Relaxed crystal structures

IrPdBe2 (Fm-3m), relaxed in r2SCAN:
{"group": "Fm-3m", "cell": {"a": 5.583}, "sites": [["Ir", "4a", 0, 0, 0], ["Pd", "4b", 0.5, 0.5, 0.5], ["Be", "8c", 0.25, 0.25, 0.25]]}

PdBe2B (P-3m1), relaxed in r2SCAN:
{"group": "P-3m1", "cell": {"a": 3.231, "c": 4.421}, "sites": [["Pd", "1a", 0, 0, 0], ["B", "1b", 0, 0, 0.5], ["Be", "2d", "1/3", "2/3", 0.3692]]}

FePdBe2 (I4/mmm), relaxed in r2SCAN:
{"group": "I4/mmm", "cell": {"a": 4.028, "c": 5.22}, "sites": [["Fe", "2a", 0, 0, 0], ["Pd", "2b", 0, 0, 0.5], ["Be", "4d", 0, 0.5, 0.25]]}

LiPdBe2 (F-43m), relaxed in r2SCAN:
{"group": "F-43m", "cell": {"a": 5.526}, "sites": [["Li", "4a", 0, 0, 0], ["Be", "4b", 0.5, 0.5, 0.5], ["Pd", "4c", 0.25, 0.25, 0.25], ["Be", "4d", 0.75, 0.75, 0.75]]}

PdCuBe2 (Fm-3m), relaxed in r2SCAN:
{"group": "Fm-3m", "cell": {"a": 5.509}, "sites": [["Cu", "4a", 0, 0, 0], ["Pd", "4b", 0.5, 0.5, 0.5], ["Be", "8c", 0.25, 0.25, 0.25]]}

PdBe2Al (Fm-3m), relaxed in r2SCAN:
{"group": "Fm-3m", "cell": {"a": 5.648}, "sites": [["Al", "4a", 0, 0, 0], ["Pd", "4b", 0.5, 0.5, 0.5], ["Be", "8c", 0.25, 0.25, 0.25]]}

LiPdBe2 (P4/mmm), relaxed in r2SCAN:
{"group": "P4/mmm", "cell": {"a": 2.895, "c": 5.441}, "sites": [["Pd", "1a", 0, 0, 0], ["Li", "1b", 0, 0, 0.5], ["Be", "2h", 0.5, 0.5, 0.2241]]}

PdCuBe2 (P4/mmm), relaxed in r2SCAN:
{"group": "P4/mmm", "cell": {"a": 2.767, "c": 5.438}, "sites": [["Pd", "1a", 0, 0, 0], ["Cu", "1b", 0, 0, 0.5], ["Be", "2h", 0.5, 0.5, 0.2646]]}

CoPdBe2 (P4/mmm), relaxed in r2SCAN:
{"group": "P4/mmm", "cell": {"a": 2.695, "c": 5.377}, "sites": [["Pd", "1a", 0, 0, 0], ["Co", "1b", 0, 0, 0.5], ["Be", "2h", 0.5, 0.5, 0.2846]]}
